Relaxed structures: amorphous Si0.8Sc0.2O1.38N0.35 on 4H-SiC

The learned potential PET-MAD made the insulator by melting and quenching. DFT then relaxed each cell, the stacks only partly.

A periodic stack with two interfaces, and hydrogen caps where the channel is cut (C120H24N16O64Sc8Si152), relaxed in r2SCAN:
384
Lattice="9.2284 5.328 0 -9.2284 5.328 0 0 0 45.6318" pbc="T T T"
Si -1.541 2.636 -0.004
Si 4.543 2.647 0.004
Si 1.511 2.627 0.102
Si -9.165 5.321 0.053
Si -6.121 5.289 0.105
Si 3.045 5.257 0.063
Si 6.155 5.306 0.054
C -0.031 7.115 0.544
C -4.597 4.369 0.619
C -1.569 4.422 0.576
C 3.05 7.048 0.619
C -3.113 7.087 0.56
C 6.125 7.096 0.563
C -1.514 9.76 0.614
C -0.033 1.758 0.673
C 1.488 4.421 0.655
C 4.616 4.419 0.655
C -6.165 7.084 0.721
C 1.551 9.714 0.673
Si -3.085 1.78 2.495
Si -0.006 1.775 2.539
Si -4.605 4.422 2.507
Si -1.545 4.436 2.488
Si 1.525 4.438 2.526
Si 4.614 4.434 2.528
Si -3.085 7.099 2.491
Si -0.005 7.11 2.481
Si 3.072 7.096 2.509
Si -1.527 9.762 2.517
Si 1.539 9.753 2.53
Si -6.151 7.103 2.554
C -1.538 0.888 3.142
C 1.538 0.888 3.142
C -6.152 3.552 3.142
C -3.076 3.552 3.142
C 0 3.552 3.142
C 3.076 3.552 3.142
C 6.152 3.552 3.142
C -4.614 6.216 3.142
C -1.538 6.216 3.142
C 1.538 6.216 3.142
C 4.614 6.216 3.142
C 0 8.88 3.142
Si -1.538 0.888 5.036
Si 1.538 0.888 5.036
Si -6.152 3.552 5.036
Si -3.076 3.552 5.036
Si 0 3.552 5.036
Si 3.076 3.552 5.036
Si 6.152 3.552 5.036
Si -4.614 6.216 5.036
Si -1.538 6.216 5.036
Si 1.538 6.216 5.036
Si 4.614 6.216 5.036
Si 0 8.88 5.036
C -3.076 1.776 5.666
C 0 1.776 5.666
C 3.076 1.776 5.666
C -7.69 4.44 5.666
C -4.614 4.44 5.666
C -1.538 4.44 5.666
C 1.538 4.44 5.666
C 4.614 4.44 5.666
C 7.69 4.44 5.666
C -3.076 7.104 5.666
C 0 7.104 5.666
C 3.076 7.104 5.666
Si -3.076 1.776 7.554
Si 0 1.776 7.554
Si 3.076 1.776 7.554
Si -7.69 4.44 7.554
Si -4.614 4.44 7.554
Si -1.538 4.44 7.554
Si 1.538 4.44 7.554
Si 4.614 4.44 7.554
Si 7.69 4.44 7.554
Si -3.076 7.104 7.554
Si 0 7.104 7.554
Si 3.076 7.104 7.554
C 0 0 8.178
C -4.614 2.664 8.178
C -1.538 2.664 8.178
C 1.538 2.664 8.178
C 4.614 2.664 8.178
C -6.152 5.328 8.178
C -3.076 5.328 8.178
C 0 5.328 8.178
C 3.076 5.328 8.178
C 6.152 5.328 8.178
C -1.538 7.992 8.178
C 1.538 7.992 8.178
Si 0 0 10.071
Si -4.614 2.664 10.071
Si -1.538 2.664 10.071
Si 1.538 2.664 10.071
Si 4.614 2.664 10.071
Si -6.152 5.328 10.071
Si -3.076 5.328 10.071
Si 0 5.328 10.071
Si 3.076 5.328 10.071
Si 6.152 5.328 10.071
Si -1.538 7.992 10.071
Si 1.538 7.992 10.071
C -3.076 1.776 10.702
C 0 1.776 10.702
C 3.076 1.776 10.702
C -7.69 4.44 10.702
C -4.614 4.44 10.702
C -1.538 4.44 10.702
C 1.538 4.44 10.702
C 4.614 4.44 10.702
C 7.69 4.44 10.702
C -3.076 7.104 10.702
C 0 7.104 10.702
C 3.076 7.104 10.702
H -3.076 1.776 11.772
H 0 1.776 11.772
H 3.076 1.776 11.772
H -7.69 4.44 11.772
H -4.614 4.44 11.772
H -1.538 4.44 11.772
H 1.538 4.44 11.772
H 4.614 4.44 11.772
H 7.69 4.44 11.772
H -3.076 7.104 11.772
H 0 7.104 11.772
H 3.076 7.104 11.772
H -3.076 1.776 15.632
H 0 1.776 15.632
H 3.076 1.776 15.632
H -7.69 4.44 15.632
H -4.614 4.44 15.632
H -1.538 4.44 15.632
H 1.538 4.44 15.632
H 4.614 4.44 15.632
H 7.69 4.44 15.632
H -3.076 7.104 15.632
H 0 7.104 15.632
H 3.076 7.104 15.632
C -3.076 1.776 16.702
C 0 1.776 16.702
C 3.076 1.776 16.702
C -7.69 4.44 16.702
C -4.614 4.44 16.702
C -1.538 4.44 16.702
C 1.538 4.44 16.702
C 4.614 4.44 16.702
C 7.69 4.44 16.702
C -3.076 7.104 16.702
C 0 7.104 16.702
C 3.076 7.104 16.702
Si 0 0 17.333
Si -4.614 2.664 17.333
Si -1.538 2.664 17.333
Si 1.538 2.664 17.333
Si 4.614 2.664 17.333
Si -6.152 5.328 17.333
Si -3.076 5.328 17.333
Si 0 5.328 17.333
Si 3.076 5.328 17.333
Si 6.152 5.328 17.333
Si -1.538 7.992 17.333
Si 1.538 7.992 17.333
C 0 0 19.227
C -4.614 2.664 19.227
C -1.538 2.664 19.227
C 1.538 2.664 19.227
C 4.614 2.664 19.227
C -6.152 5.328 19.227
C -3.076 5.328 19.227
C 0 5.328 19.227
C 3.076 5.328 19.227
C 6.152 5.328 19.227
C -1.538 7.992 19.227
C 1.538 7.992 19.227
Si -3.076 1.776 19.85
Si 0 1.776 19.85
Si 3.076 1.776 19.85
Si -7.69 4.44 19.85
Si -4.614 4.44 19.85
Si -1.538 4.44 19.85
Si 1.538 4.44 19.85
Si 4.614 4.44 19.85
Si 7.69 4.44 19.85
Si -3.076 7.104 19.85
Si 0 7.104 19.85
Si 3.076 7.104 19.85
C -3.076 1.776 21.738
C 0 1.776 21.738
C 3.076 1.776 21.738
C -7.69 4.44 21.738
C -4.614 4.44 21.738
C -1.538 4.44 21.738
C 1.538 4.44 21.738
C 4.614 4.44 21.738
C 7.69 4.44 21.738
C -3.076 7.104 21.738
C 0 7.104 21.738
C 3.076 7.104 21.738
Si -1.538 0.888 22.369
Si 1.538 0.888 22.369
Si -6.152 3.552 22.369
Si -3.076 3.552 22.369
Si 0 3.552 22.369
Si 3.076 3.552 22.369
Si 6.152 3.552 22.369
Si -4.614 6.216 22.369
Si -1.538 6.216 22.369
Si 1.538 6.216 22.369
Si 4.614 6.216 22.369
Si 0 8.88 22.369
C -1.538 0.888 24.262
C 1.538 0.888 24.262
C -6.152 3.552 24.262
C -3.076 3.552 24.262
C 0 3.552 24.262
C 3.076 3.552 24.262
C 6.152 3.552 24.262
C -4.614 6.216 24.262
C -1.538 6.216 24.262
C 1.538 6.216 24.262
C 4.614 6.216 24.262
C 0 8.88 24.262
Si 0.004 1.777 24.844
Si 3.083 1.782 24.915
Si -4.603 4.447 24.924
Si -1.534 4.43 24.898
Si 1.538 4.442 24.908
Si 4.604 4.447 24.91
Si -7.671 4.451 24.878
Si 7.679 4.454 24.875
Si -3.068 7.101 24.915
Si 0.005 7.099 24.856
Si 3.077 7.11 24.855
Si 6.144 7.103 24.916
C 0.024 1.782 26.673
C 7.672 4.493 26.744
C 0.027 7.112 26.716
C 3.076 7.149 26.718
C 3.105 1.82 26.826
C -1.511 4.407 26.772
C -7.63 4.482 26.771
C -4.568 4.476 26.841
C 1.537 4.465 26.827
C 4.578 4.479 26.817
C -3.031 7.115 26.834
C 6.122 7.11 26.849
Si 1.542 8.031 27.247
Si 0.028 0.032 27.289
Si -1.471 8.048 27.319
Si -1.508 2.61 27.374
Si -4.644 2.706 27.421
Si 1.521 2.671 27.383
Si 4.659 2.701 27.44
Si -0.02 5.344 27.421
Si 3.028 5.414 27.419
Si -2.985 5.315 27.494
Si 6.116 5.327 27.474
Si -6.06 5.404 27.516
O -1.087 8.281 28.891
O -1.347 2.231 28.953
O 1.255 2.531 28.988
N -9.064 5.348 29.024
O -0.16 5.477 29.02
O 2.828 5.821 29.037
O 4.239 8.001 29.048
O 1.536 8.15 29.038
O 4.85 2.801 29.066
O -2.727 5.233 29.095
O 5.942 5.159 29.124
O -5.808 5.572 29.109
Si 0.027 1.64 29.643
Si 0.121 9.102 29.617
Si 2.942 7.296 29.727
Si 5.324 3.979 30.094
Si -1.405 5.241 30.136
Si -5.633 5.804 30.762
O 3.979 4.386 30.941
O -1.451 6.612 31.001
O 2.934 1.954 31.079
N -1.089 3.97 31.072
O -0.173 8.904 31.148
O 0.115 1.605 31.234
O -2.824 8.868 31.204
O -6.774 4.699 31.252
O 2.84 7.471 31.309
N -4.244 5.687 31.613
Si -1.496 8.043 31.65
Si 3.037 3.365 31.793
Si -0.134 3.064 31.974
O 1.482 3.752 32.225
Si 2.719 8.829 32.307
Si -4.075 5.01 33.102
O -5.183 3.721 33.209
O -1.232 8.037 33.241
O 1.421 8.682 33.227
N 3.697 3.367 33.395
O -2.595 4.421 33.469
N -0.391 2.748 33.638
Si 0.057 8.599 34.082
Sc 1.361 3.488 34.418
Si -1.613 3.606 34.394
Si -5.218 7.371 34.41
N -4.234 6.082 34.482
Si 4.063 4.518 34.712
O 5.159 5.705 34.651
O -0.421 9.926 34.841
O 2.561 1.618 35.135
O 0.509 7.351 35.085
O -0.483 4.65 35.24
O 2.593 4.955 35.16
O -2.58 2.636 35.33
O 4.651 3.182 35.593
O -6.975 4.237 35.85
Si 5.497 6.867 35.791
Si -0.28 6.17 35.944
O -1.745 6.69 36.211
Si -6.584 5.688 36.353
Sc -3.595 6.819 36.421
O 4.124 7.383 36.428
Sc 8.388 5.523 36.481
Sc 2.203 7.804 36.671
O 1.194 0.916 37.022
O 6.369 6.097 36.966
N 0.793 6.205 37.233
N -5.226 5.747 37.375
O 1.176 3.556 37.52
O -0.747 9.343 37.628
O -0.736 1.902 38.162
Si 0.884 2.073 38.169
Si 1.184 5.012 38.261
O -3.546 3.703 38.527
Sc -2.657 1.962 38.622
O -3.016 6.302 38.623
Si -4.25 5.152 38.662
O 1.626 8.701 38.7
Si 0.012 8.85 38.932
N 1.813 1.722 39.48
O -3.248 8.716 39.478
O -0.843 7.649 39.624
N 1.458 5.203 39.81
Si -2.445 7.329 39.781
O 0.106 10.139 40.039
Sc -6.932 4.927 40.098
O 4.154 5.194 40.135
O -4.959 5.253 40.126
N 6.762 5.951 40.265
Si 5.643 4.665 40.441
Si 2.687 5.16 40.893
Si 8.286 5.717 40.964
Si 1.651 2.215 41.055
O -2.681 6.723 41.252
N -0.145 1.885 41.486
N 2.495 3.619 41.733
O -6.064 3.619 41.834
O -1.529 4.209 41.844
O 5.657 3.993 41.946
N -6.965 6.169 41.869
O 2.766 6.407 41.967
O -1.116 9.998 42.205
Sc -4.968 5.264 42.391
Si -0.941 2.933 42.515
Sc -1.625 5.982 42.767
Si 2.978 7.725 42.887
Si 6.841 4.137 43.028
Si 2.903 3.489 43.386
Si -7.472 6.132 43.481
O -3.207 5.359 43.889
O 4.323 7.8 43.898
O 1.709 7.895 43.935
O -1.826 8.123 43.884
O -1.477 2.548 43.96
N 1.617 2.497 44.007
O 4.302 2.767 43.98
O -0.154 5.378 43.968
O 2.976 4.965 44.083
O 6.276 5.229 44.066
N -6.112 5.344 44.076
O -8.857 5.469 44.078
Si -3.126 5.295 45.555
Si -0.031 5.319 45.577
Si 4.546 7.927 45.551
Si -1.591 8.007 45.597
Si 1.551 7.964 45.581

A periodic stack with two interfaces, and hydrogen caps where the channel is cut (C120H24N16O64Sc8Si152), relaxed in r2SCAN:
384
Lattice="9.2284 5.328 0 -9.2284 5.328 0 0 0 46.3185" pbc="T T T"
Si -0.025 0.021 0.045
Si 4.601 2.742 0.043
Si -6.186 5.322 0.002
Si -0.032 5.358 0.042
Si 6.19 5.362 0.016
Si -1.513 7.975 -0.001
Si 4.61 7.964 0.003
Si -1.547 2.682 0.065
Si 1.484 7.981 0.096
C 1.541 4.436 0.541
C 0.027 1.811 0.608
C 3.088 1.782 0.615
C -4.637 4.427 0.579
C -1.564 4.452 0.62
C 4.616 4.507 0.633
C -3.094 7.121 0.559
C 3.058 7.136 0.647
C -1.541 9.749 0.642
C 1.51 9.773 0.635
C -3.076 1.792 0.672
C -0.024 7.102 0.733
Si -3.078 1.778 2.532
Si 0.014 1.788 2.504
Si 3.075 1.777 2.503
Si -4.617 4.435 2.491
Si -1.545 4.441 2.51
Si 1.54 4.431 2.476
Si 4.617 4.456 2.515
Si -3.079 7.105 2.49
Si 3.075 7.105 2.524
Si -1.539 9.759 2.518
Si 1.531 9.768 2.521
Si -0.007 7.105 2.559
C -1.538 0.888 3.142
C 1.538 0.888 3.142
C -6.152 3.552 3.142
C -3.076 3.552 3.142
C 0 3.552 3.142
C 3.076 3.552 3.142
C 6.152 3.552 3.142
C -4.614 6.216 3.142
C -1.538 6.216 3.142
C 1.538 6.216 3.142
C 4.614 6.216 3.142
C 0 8.88 3.142
Si -1.538 0.888 5.036
Si 1.538 0.888 5.036
Si -6.152 3.552 5.036
Si -3.076 3.552 5.036
Si 0 3.552 5.036
Si 3.076 3.552 5.036
Si 6.152 3.552 5.036
Si -4.614 6.216 5.036
Si -1.538 6.216 5.036
Si 1.538 6.216 5.036
Si 4.614 6.216 5.036
Si 0 8.88 5.036
C -3.076 1.776 5.666
C 0 1.776 5.666
C 3.076 1.776 5.666
C -7.69 4.44 5.666
C -4.614 4.44 5.666
C -1.538 4.44 5.666
C 1.538 4.44 5.666
C 4.614 4.44 5.666
C 7.69 4.44 5.666
C -3.076 7.104 5.666
C 0 7.104 5.666
C 3.076 7.104 5.666
Si -3.076 1.776 7.554
Si 0 1.776 7.554
Si 3.076 1.776 7.554
Si -7.69 4.44 7.554
Si -4.614 4.44 7.554
Si -1.538 4.44 7.554
Si 1.538 4.44 7.554
Si 4.614 4.44 7.554
Si 7.69 4.44 7.554
Si -3.076 7.104 7.554
Si 0 7.104 7.554
Si 3.076 7.104 7.554
C 0 0 8.178
C -4.614 2.664 8.178
C -1.538 2.664 8.178
C 1.538 2.664 8.178
C 4.614 2.664 8.178
C -6.152 5.328 8.178
C -3.076 5.328 8.178
C 0 5.328 8.178
C 3.076 5.328 8.178
C 6.152 5.328 8.178
C -1.538 7.992 8.178
C 1.538 7.992 8.178
Si 0 0 10.071
Si -4.614 2.664 10.071
Si -1.538 2.664 10.071
Si 1.538 2.664 10.071
Si 4.614 2.664 10.071
Si -6.152 5.328 10.071
Si -3.076 5.328 10.071
Si 0 5.328 10.071
Si 3.076 5.328 10.071
Si 6.152 5.328 10.071
Si -1.538 7.992 10.071
Si 1.538 7.992 10.071
C -3.076 1.776 10.702
C 0 1.776 10.702
C 3.076 1.776 10.702
C -7.69 4.44 10.702
C -4.614 4.44 10.702
C -1.538 4.44 10.702
C 1.538 4.44 10.702
C 4.614 4.44 10.702
C 7.69 4.44 10.702
C -3.076 7.104 10.702
C 0 7.104 10.702
C 3.076 7.104 10.702
H -3.076 1.776 11.772
H 0 1.776 11.772
H 3.076 1.776 11.772
H -7.69 4.44 11.772
H -4.614 4.44 11.772
H -1.538 4.44 11.772
H 1.538 4.44 11.772
H 4.614 4.44 11.772
H 7.69 4.44 11.772
H -3.076 7.104 11.772
H 0 7.104 11.772
H 3.076 7.104 11.772
H -3.076 1.776 15.632
H 0 1.776 15.632
H 3.076 1.776 15.632
H -7.69 4.44 15.632
H -4.614 4.44 15.632
H -1.538 4.44 15.632
H 1.538 4.44 15.632
H 4.614 4.44 15.632
H 7.69 4.44 15.632
H -3.076 7.104 15.632
H 0 7.104 15.632
H 3.076 7.104 15.632
C -3.076 1.776 16.702
C 0 1.776 16.702
C 3.076 1.776 16.702
C -7.69 4.44 16.702
C -4.614 4.44 16.702
C -1.538 4.44 16.702
C 1.538 4.44 16.702
C 4.614 4.44 16.702
C 7.69 4.44 16.702
C -3.076 7.104 16.702
C 0 7.104 16.702
C 3.076 7.104 16.702
Si 0 0 17.333
Si -4.614 2.664 17.333
Si -1.538 2.664 17.333
Si 1.538 2.664 17.333
Si 4.614 2.664 17.333
Si -6.152 5.328 17.333
Si -3.076 5.328 17.333
Si 0 5.328 17.333
Si 3.076 5.328 17.333
Si 6.152 5.328 17.333
Si -1.538 7.992 17.333
Si 1.538 7.992 17.333
C 0 0 19.227
C -4.614 2.664 19.227
C -1.538 2.664 19.227
C 1.538 2.664 19.227
C 4.614 2.664 19.227
C -6.152 5.328 19.227
C -3.076 5.328 19.227
C 0 5.328 19.227
C 3.076 5.328 19.227
C 6.152 5.328 19.227
C -1.538 7.992 19.227
C 1.538 7.992 19.227
Si -3.076 1.776 19.85
Si 0 1.776 19.85
Si 3.076 1.776 19.85
Si -7.69 4.44 19.85
Si -4.614 4.44 19.85
Si -1.538 4.44 19.85
Si 1.538 4.44 19.85
Si 4.614 4.44 19.85
Si 7.69 4.44 19.85
Si -3.076 7.104 19.85
Si 0 7.104 19.85
Si 3.076 7.104 19.85
C -3.076 1.776 21.738
C 0 1.776 21.738
C 3.076 1.776 21.738
C -7.69 4.44 21.738
C -4.614 4.44 21.738
C -1.538 4.44 21.738
C 1.538 4.44 21.738
C 4.614 4.44 21.738
C 7.69 4.44 21.738
C -3.076 7.104 21.738
C 0 7.104 21.738
C 3.076 7.104 21.738
Si -1.538 0.888 22.369
Si 1.538 0.888 22.369
Si -6.152 3.552 22.369
Si -3.076 3.552 22.369
Si 0 3.552 22.369
Si 3.076 3.552 22.369
Si 6.152 3.552 22.369
Si -4.614 6.216 22.369
Si -1.538 6.216 22.369
Si 1.538 6.216 22.369
Si 4.614 6.216 22.369
Si 0 8.88 22.369
C -1.538 0.888 24.262
C 1.538 0.888 24.262
C -6.152 3.552 24.262
C -3.076 3.552 24.262
C 0 3.552 24.262
C 3.076 3.552 24.262
C 6.152 3.552 24.262
C -4.614 6.216 24.262
C -1.538 6.216 24.262
C 1.538 6.216 24.262
C 4.614 6.216 24.262
C 0 8.88 24.262
Si -3.068 7.1 24.845
Si 0 1.77 24.89
Si -7.677 4.443 24.899
Si -4.607 4.445 24.904
Si -1.535 4.441 24.894
Si 1.547 4.439 24.902
Si 4.605 4.433 24.885
Si 7.688 4.445 24.867
Si -6.152 7.089 24.909
Si 0 7.083 24.862
Si 3.067 7.104 24.889
Si 6.149 7.103 24.913
C 7.69 4.444 26.738
C -3.051 7.09 26.694
C -0.007 7.054 26.723
C 0.006 1.748 26.771
C -7.662 4.438 26.829
C -4.572 4.448 26.819
C -1.527 4.429 26.773
C 1.573 4.425 26.772
C 4.597 4.408 26.766
C 3.052 7.118 26.779
C -6.132 7.047 26.858
C 6.135 7.089 26.854
Si -4.564 7.948 27.321
Si -1.529 7.978 27.278
Si 1.476 7.968 27.326
Si 1.552 2.647 27.419
Si -1.523 2.659 27.392
Si 6.129 5.276 27.388
Si -3.011 5.35 27.415
Si 4.581 8.007 27.417
Si -0.009 10.639 27.388
Si -6.094 5.26 27.518
Si 0.033 5.277 27.453
Si 3.084 5.345 27.466
O -4.826 2.844 29.034
O -1.313 2.766 29.004
O 5.959 5.094 29.002
O -4.373 7.681 28.971
N -1.548 8.012 29.012
O 1.083 7.988 28.982
O -0.064 10.356 29.034
N 1.464 2.619 29.125
O -2.909 5.637 29.052
N 0.163 5.109 29.158
N 3.205 5.604 29.159
O -5.924 5.157 29.303
Si -0.217 8.859 29.646
Si 0.048 3.455 29.657
Si -2.858 7.161 29.718
Si 4.662 5.311 29.983
Sc 3.084 1.933 30.127
Si -5.463 3.683 30.27
Sc 1.516 6.276 30.27
O 4.204 3.978 30.828
O 5.314 6.393 31
N 2.461 8.382 31.097
O -0.076 3.125 31.226
N -2.919 7.536 31.313
O -0.12 8.859 31.288
O -4.278 3.599 31.441
Si 4.917 2.922 31.931
O 0.457 5.796 31.947
O -5.599 7.236 31.988
Si 5.293 7.485 32.197
Si 1.393 8.943 32.222
O -7.88 5.157 32.779
Sc -0.777 3.558 32.86
Sc -1.731 8.782 32.86
N 5.551 3.949 33.107
O 4.129 6.611 33.163
N -2.629 2.398 33.278
Si 0.141 6.479 33.374
O 1.11 7.843 33.429
O -1.294 7.071 33.7
Si 4.551 5.068 33.816
N 8.124 5.396 33.811
O 3.199 4.132 33.941
Si 0.479 0.559 34.026
N 0.731 2.455 34.197
O 0.149 5.013 34.282
Si 7.01 6.486 34.47
O -5.717 4.108 34.618
Si 2.487 2.866 34.712
O 5.544 5.795 34.957
O -5.931 6.822 34.979
Sc 4.168 7.675 35.173
Si 0.379 3.82 35.449
O -8.006 5.343 35.362
Si -6.386 5.29 35.474
O -1.707 1.838 35.85
O 3.134 6.222 35.898
N 1.927 3.714 36.091
O -0.679 4.243 36.593
O -4.108 3.091 36.872
Si 2.637 5.067 36.916
O -6.059 4.952 37.035
O -3.653 5.708 37.443
Sc -2.534 1.932 37.642
O 1.335 5.765 37.625
Si -4.655 4.448 37.655
O 3.831 4.428 37.799
Si -0.155 5.188 37.874
O -1.235 6.38 38.025
O 6.188 5.496 38.122
Si -2.787 6.59 38.516
O -3.304 8.137 38.552
Si 5.22 4.32 38.678
O 0.061 4.098 39.026
O -4.693 3.996 39.212
O -2.243 3.108 39.509
O -2.949 5.748 39.909
Si -0.65 3.247 40.212
Si -3.407 4.19 40.21
O 4.787 4.644 40.191
O 0.087 1.81 40.306
O -0.641 7.115 40.541
O -0.609 9.971 40.644
O 1.598 8.647 40.748
Si -0.011 8.523 40.994
Si -0.088 0.663 41.517
N -0.78 4.228 41.523
O -3.622 3.869 41.739
Si -0.638 5.879 41.675
Si 4.784 4.599 41.81
O 5.944 3.628 42.325
O 3.356 3.948 42.346
Si 1.829 9.109 42.319
N -7.727 5.518 42.367
O 4.66 6.137 42.419
N -1.303 1.266 42.459
O -1.954 6.15 42.585
O 0.617 6.256 42.634
O 0.193 8.58 42.708
O -5.291 6.669 42.803
O 2.939 8.096 42.894
Sc -2.236 4.061 43.131
Sc -3.476 7.247 43.304
Si -6.713 6.397 43.498
Si 3.773 6.837 43.593
Si 3.14 3.8 43.933
Si -1.482 0.959 44.037
Si 0.054 7.093 43.969
N 1.96 2.596 44.391
N 3.125 5.442 44.54
O -3.161 5.289 44.625
O -1.604 2.557 44.716
O 4.533 3.054 44.714
O -6.407 5.321 44.71
O 6.441 5.52 44.714
O 4.623 7.721 44.693
O -1.363 7.825 44.658
O -0.193 0.212 44.752
O -0.175 5.588 44.766
O 1.286 7.803 44.81
Si 1.588 2.646 46.172
Si -3.111 5.321 46.243
Si 3.067 5.403 46.291
